Relaxed structures: amorphous Fe63B27Ni5Ta5

A learned potential made each cell by melting and quenching, and DFT then relaxed it at 0 K.

A cell of the glass, with its volume free (27 B, 63 Fe, 5 Ni and 5 Ta atoms), relaxed in r2SCAN:
100
Lattice="10.0946 0 0 0 10.0946 0 0 0 10.0946" pbc="T T T"
Fe 6.424 0.401 0.151
B 1.345 8.696 0.201
B 3.477 0.848 0.407
B 0.871 6.926 0.425
Fe 9.352 8.249 0.359
Ta 5.292 2.701 0.466
Fe 10.012 2.573 0.571
Fe 8.586 4.464 0.662
Fe 1.353 0.652 1.038
Fe 4.606 5.997 0.993
Fe 5.436 8.294 1.026
B 7.502 8.845 1.001
B 7.705 2.512 1.074
Fe 7.488 6.652 1.121
Fe 8.77 0.553 1.39
B 1.652 3.041 1.359
B 9.683 6.48 1.596
Fe 3.06 9.045 1.559
Fe 3.223 4.271 1.744
Fe 2.243 6.448 1.931
Fe 4.821 0.535 2.075
Fe 3.032 1.86 2.168
Fe 0.856 8.403 2.244
Ta 6.408 4.485 2.265
Fe 0.589 4.593 2.252
B 4.068 7.387 2.453
Fe 6.646 1.864 2.682
B 4.684 2.872 2.69
Fe 8.748 3.166 2.782
Fe 8.624 8.125 2.813
Fe 6.706 9.54 2.789
B 0.299 0.125 2.857
Fe 0.748 2.086 3.061
Fe 6.147 7.14 3.138
Fe 8.469 5.599 3.256
Fe 2.307 0.136 3.705
Fe 8.705 0.854 3.672
B 2.052 5.28 3.665
Fe 4.143 5.639 3.683
Fe 4.539 8.92 3.76
Fe 0.363 6.594 3.874
B 5.24 3.703 4.047
Fe 2.556 7.65 4.203
Fe 2.839 3.309 4.28
Fe 4.65 1.573 4.428
B 6.76 0.805 4.512
B 7.845 9.319 4.45
Ni 10.089 9.095 4.614
B 9.498 2.39 4.656
Fe 0.398 4.191 4.725
Ni 6.492 5.474 4.806
Ta 7.345 3.04 5.064
Fe 7.917 7.539 5.337
Fe 1.101 1.474 5.486
B 1.775 9.085 5.464
Ni 6.034 9.398 5.617
Fe 4.813 7.185 5.717
Fe 2.429 5.558 5.766
Fe 8.325 0.492 5.952
Fe 8.633 5.375 5.997
Fe 3.623 9.973 6.049
Ta 4.661 4.308 6.061
B 1.596 3.414 6.313
Fe 0.5 7.159 6.258
Ni 5.738 1.638 6.526
Fe 9.406 2.878 6.706
Fe 3.181 2.077 6.908
Fe 2.789 7.917 6.941
B 6.77 8.236 7.043
Ni 0.885 9.785 7.036
B 7.646 1.934 7.242
Fe 6.594 6.212 7.348
Fe 0.47 4.873 7.376
B 9.352 0.917 7.592
Fe 8.902 8.596 7.561
B 2.052 6.189 7.8
Fe 7.024 0.048 7.924
Fe 2.667 4.185 7.943
Fe 7.586 3.945 8.012
Fe 4.905 8.609 8.045
Fe 4.158 6.004 8.089
Fe 0.976 2.221 8.246
Fe 4.996 3.519 8.255
B 6.379 2 8.484
Fe 4.572 0.973 8.569
Fe 0.933 7.668 8.561
B 9.591 3.764 8.909
Fe 2.514 9.876 8.892
Ta 8.978 6.15 8.98
Fe 8.361 1.924 9.223
Fe 7.108 7.966 9.157
Fe 0.069 0.075 9.282
B 5.334 7.048 9.416
Fe 6.277 5.176 9.594
B 8.224 9.707 9.606
Fe 2.77 2.611 9.733
B 3.841 4.527 9.743
Fe 3.163 7.487 9.711
Fe 1.305 4.753 9.956
B 4.388 9.553 10.003

A cell of the glass, with its volume free (27 B, 63 Fe, 5 Ni and 5 Ta atoms), relaxed in r2SCAN:
100
Lattice="10.0779 0 0 0 10.0779 0 0 0 10.0779" pbc="T T T"
Fe 6.472 2.22 0.271
B 2.999 4.52 0.433
B 3.568 8.967 0.395
B 2.093 1.478 0.678
Fe 1.595 9.262 0.939
Ni 4.868 4.232 0.984
B 8.42 1.573 1.06
Fe 0.988 4.74 1.202
B 8.961 4.853 1.247
Fe 7.067 9.99 1.217
Fe 3.988 0.649 1.287
Ta 2.866 6.878 1.29
Fe 5.22 8.419 1.367
Fe 0.22 2.454 1.626
Fe 0.191 7.315 1.762
B 8.409 8.422 1.771
Fe 2.874 2.96 1.904
Fe 7.978 6.478 1.869
Fe 5.67 6.159 2.009
Fe 7.423 3.748 2.061
B 3.39 8.992 2.24
Fe 9.52 0.015 2.275
Fe 5.334 2.29 2.412
Fe 1.831 0.848 2.618
Ni 2.822 5.124 3.002
Fe 7.479 1.325 3.085
B 1.285 3.679 3.052
Fe 9.648 4.89 3.221
Fe 6.921 8.352 3.218
B 3.663 1.439 3.28
B 1.18 6.432 3.329
Fe 1.685 8.511 3.358
Fe 4.173 7.401 3.513
Ni 4.946 9.943 3.507
Fe 4.921 4.524 3.715
B 6.492 3.165 3.911
Fe 9.366 7.782 3.907
Ni 9.979 2.29 3.959
B 8.202 3.289 4.039
B 0.592 0.285 4.059
Ta 7.402 5.619 4.146
Fe 2.412 2.617 4.447
B 6.655 9.902 4.774
Fe 2.755 0.241 4.893
Fe 4.829 2.161 4.865
Fe 1.444 4.797 4.894
B 3.279 6.005 4.876
B 5.489 8.504 4.946
Fe 8.787 10.06 4.994
B 0.723 9.125 5.198
Fe 5.298 6.318 5.392
Fe 1.372 7.13 5.407
Fe 7.199 1.82 5.476
Fe 7.458 7.957 5.528
Fe 3.478 8.203 5.654
Fe 9.096 3.584 5.875
Fe 6.541 4.024 5.853
Fe 3.87 4.163 5.942
Fe 9.294 6.101 5.87
Fe 0.631 1.117 5.984
B 1.026 3.058 5.955
Fe 5.041 0.157 6.124
B 9.612 8.194 6.132
B 7.165 6.19 6.654
B 8.728 1.421 6.791
Fe 1.732 9.097 6.995
Fe 7.183 10.037 6.992
Ta 2.855 1.855 7.1
Fe 3.189 6.206 7.094
Fe 1.185 4.706 7.208
Ta 5.459 7.836 7.395
B 3.689 9.532 7.449
Fe 5.286 2.344 7.491
Fe 5.655 5.041 7.657
Fe 9.666 9.806 7.673
Fe 8.565 5.01 7.833
Fe 0.509 7.18 7.848
Fe 8.234 7.806 7.806
Fe 0.011 2.498 7.895
Fe 7.488 2.869 7.95
Fe 3.605 4.201 8.413
B 6.94 6.361 8.502
Fe 2.972 8.016 8.795
B 0.236 4.489 8.999
B 1.009 9.041 8.977
Ta 5.286 0.002 9.083
Fe 2.557 0.393 9.092
Fe 8.025 0.778 9.084
B 5.6 3.682 9.167
Fe 1.936 5.741 9.262
Fe 1.676 3.091 9.536
Fe 4.824 6.294 9.532
Fe 3.991 2.336 9.787
Ni 9.412 6.131 9.821
Fe 0.232 0.946 9.88
Fe 8.94 3.3 9.941
B 1.004 7.495 9.914
Fe 7.045 4.986 10.019
Fe 7 7.763 10.03
Fe 9.269 8.716 9.98

A cell of the glass, with its volume free (27 B, 63 Fe, 5 Ni and 5 Ta atoms), relaxed in r2SCAN:
100
Lattice="10.1015 0 0 0 10.1015 0 0 0 10.1015" pbc="T T T"
B 3.842 3.398 0.094
Fe 5.52 4.839 0.214
Fe 4.85 8.908 0.208
Fe 7.16 9.22 0.248
Fe 1.135 8.272 0.253
B 2.868 9.604 0.522
B 5.86 0.778 0.632
Fe 9.397 9.836 0.759
B 1.456 4.241 0.931
Fe 0.089 2.262 1.176
Fe 4.375 6.721 1.184
Fe 7.687 3.544 1.337
Fe 9.047 7.325 1.312
Fe 6.569 7.153 1.377
Fe 2.567 2.251 1.593
Fe 9.655 4.762 1.617
Ta 5.316 2.72 1.827
Fe 1.599 6.242 1.836
Fe 3.404 4.543 1.999
B 7.717 5.645 1.968
Fe 4.231 0.374 2.076
Fe 1.375 0.012 2.158
Fe 2.943 8.388 2.193
Fe 7.538 0.846 2.309
B 0.714 8.095 2.254
B 7.543 8.782 2.274
B 9.655 0.87 2.622
B 3.325 6.509 2.916
Fe 1.29 3.881 2.996
Fe 5.486 8.74 3.035
B 1.091 1.795 3.147
B 7.194 2.692 3.166
Fe 9.28 9.044 3.199
Fe 9.322 2.795 3.388
Fe 9.931 6.337 3.448
Ta 5.341 5.678 3.491
Ni 7.856 4.644 3.637
Fe 7.543 7.144 3.62
Fe 2.857 0.575 4.009
Fe 3.858 3.368 4.104
B 6.075 3.552 4.146
Fe 5.535 1.407 4.21
Fe 1.239 8.361 4.29
Ta 2.19 5.562 4.643
Fe 3.59 7.873 4.58
Fe 9.993 0.756 4.682
B 9.079 7.837 4.857
Ta 7.366 9.639 4.929
Fe 7.71 2.417 5.108
B 8.63 6.107 5.09
Fe 5.853 7.642 5.248
Ta 1.419 2.667 5.358
Fe 9.584 4.292 5.466
Fe 6.968 5.22 5.783
Fe 4.616 9.776 5.77
Ni 0.229 6.684 5.931
Fe 3.863 1.856 6.137
B 3.216 3.954 6.115
Fe 1.88 9.976 6.073
Fe 5.496 3.476 6.184
Fe 4.38 5.719 6.175
B 8.561 0.966 6.352
Fe 9.667 9.119 6.355
Fe 2.322 7.594 6.646
Fe 7.87 7.423 6.675
B 4.381 7.824 6.657
Fe 6.389 1.229 6.872
B 5.888 6.835 7.119
Ni 0.018 1.59 7.441
Fe 7.959 3.049 7.391
B 2.226 3.204 7.389
Fe 1.74 5.238 7.377
B 0.376 3.612 7.473
Fe 9.077 5.377 7.622
Fe 5.894 8.917 7.686
B 4.626 0.683 7.859
Fe 2.535 1.25 7.887
B 0.552 7.096 7.856
Fe 6.352 4.993 8.032
Fe 3.952 4.101 8.158
Fe 8.2 10.058 8.153
Fe 3.295 9.116 8.329
Fe 0.718 9.344 8.315
Fe 4.239 6.787 8.51
B 2.076 7.15 8.741
Fe 5.654 2.613 8.923
Fe 8.971 7.811 8.921
B 6.017 0.452 9.008
Fe 6.664 7.16 9.091
Ni 9.446 3.408 9.29
B 9.62 1.208 9.359
Ni 1.847 3.197 9.357
B 7.394 3.711 9.363
Fe 0.485 5.771 9.645
Fe 3.918 1.223 9.842
Fe 1.488 0.789 9.895
Fe 7.683 1.637 9.949
Fe 2.894 5.412 9.885
Fe 8.098 5.542 10.013
B 3.074 7.754 10.094

A cell of the glass, with its volume free (27 B, 63 Fe, 5 Ni and 5 Ta atoms), relaxed in r2SCAN:
100
Lattice="10.0963 0 0 0 10.0963 0 0 0 10.0963" pbc="T T T"
Fe 6.612 5.03 0.138
Fe 4.281 5.951 0.117
Fe 0.406 8.31 0.191
B 8.585 9.263 0.327
B 7.595 3.066 0.444
B 1.217 4.134 0.479
Fe 9.224 4.451 0.627
Fe 5.638 2.44 0.725
Fe 2.967 8.15 0.732
Fe 1.563 6.041 0.947
Fe 0.912 2.223 0.98
B 9.613 6.574 1.022
B 7.044 9.36 1.12
Ta 4.762 9.954 1.088
Fe 5.927 7.424 1.202
B 5.164 4.297 1.342
Fe 3.186 4.069 1.448
B 7.887 6.043 1.408
Fe 1.918 10.08 1.507
B 3.25 6.552 1.931
Fe 8.435 7.997 1.989
Fe 8.878 2.386 2.125
Fe 9.68 0.017 2.235
Fe 3.146 1.826 2.322
Fe 7.125 4.092 2.262
Fe 6.736 1.167 2.487
Fe 0.982 4.023 2.585
Fe 9.312 5.602 2.843
Ta 0.944 7.736 2.797
Fe 4.826 5.588 2.954
Ni 3.822 8.179 3.032
Fe 6.384 8.801 3.016
Fe 5.014 3.013 3.248
Fe 7.076 6.321 3.304
B 2.796 3.51 3.552
Fe 2.424 5.687 3.603
Fe 4.532 0.367 3.655
Fe 0.9 1.894 3.678
B 8.249 9.355 3.703
B 7.297 2.627 3.844
B 5.439 7.325 3.918
Fe 1.978 9.909 3.883
B 6.784 0.137 4.278
Fe 9.108 3.663 4.258
Fe 8.668 1.139 4.396
B 9.894 9.34 4.442
Fe 8.839 7.544 4.504
Fe 6.543 4.298 4.667
Fe 0.346 5.699 4.877
Fe 3.212 1.938 5.03
B 8.264 5.564 4.966
Fe 4.038 4.426 5.09
Fe 1.523 3.713 5.25
Fe 3.94 7.029 5.215
Fe 5.403 8.931 5.199
Fe 5.797 1.646 5.329
Fe 1.352 7.8 5.374
B 9.974 2.288 5.619
B 2.418 5.795 5.639
Fe 6.357 6.504 5.713
Fe 0.653 0.388 5.867
Fe 7.839 2.641 6.064
Ta 3.244 9.527 6.114
B 9.747 8.64 6.158
Ta 7.537 9.454 6.313
B 7.585 4.743 6.469
Fe 5.617 3.675 6.77
Fe 9.691 4.027 6.766
B 2.73 7.24 6.859
Ta 8.913 6.63 6.994
Ni 2.824 3.37 7.228
Fe 1.331 5.599 7.223
B 5.364 9.925 7.234
Ni 3.933 5.547 7.335
Ni 4.298 1.568 7.401
Fe 4.91 7.804 7.497
Fe 9.275 1.491 7.659
Fe 1.15 8.768 7.746
Fe 1.821 1.226 7.811
Fe 6.706 1.483 7.825
B 7.05 7.611 7.871
Fe 6.324 5.59 7.971
Fe 8.894 9.003 8.35
Fe 7.961 3.767 8.461
Fe 3.692 9.626 8.716
Fe 0.613 3.213 8.78
Ni 2.537 7.132 8.812
Fe 4.792 3.647 9.025
Fe 2.519 4.693 9.143
Fe 0.157 5.9 9.149
Fe 6.367 9.197 9.065
B 5.145 1.059 9.208
B 6.006 7.06 9.26
B 1.88 9.772 9.542
B 4.606 8.016 9.628
Fe 10.088 0.561 9.722
Fe 8.101 7.069 9.669
Fe 3.131 1.829 9.823
B 9.093 2.422 9.872
Fe 7.529 1.004 10.052
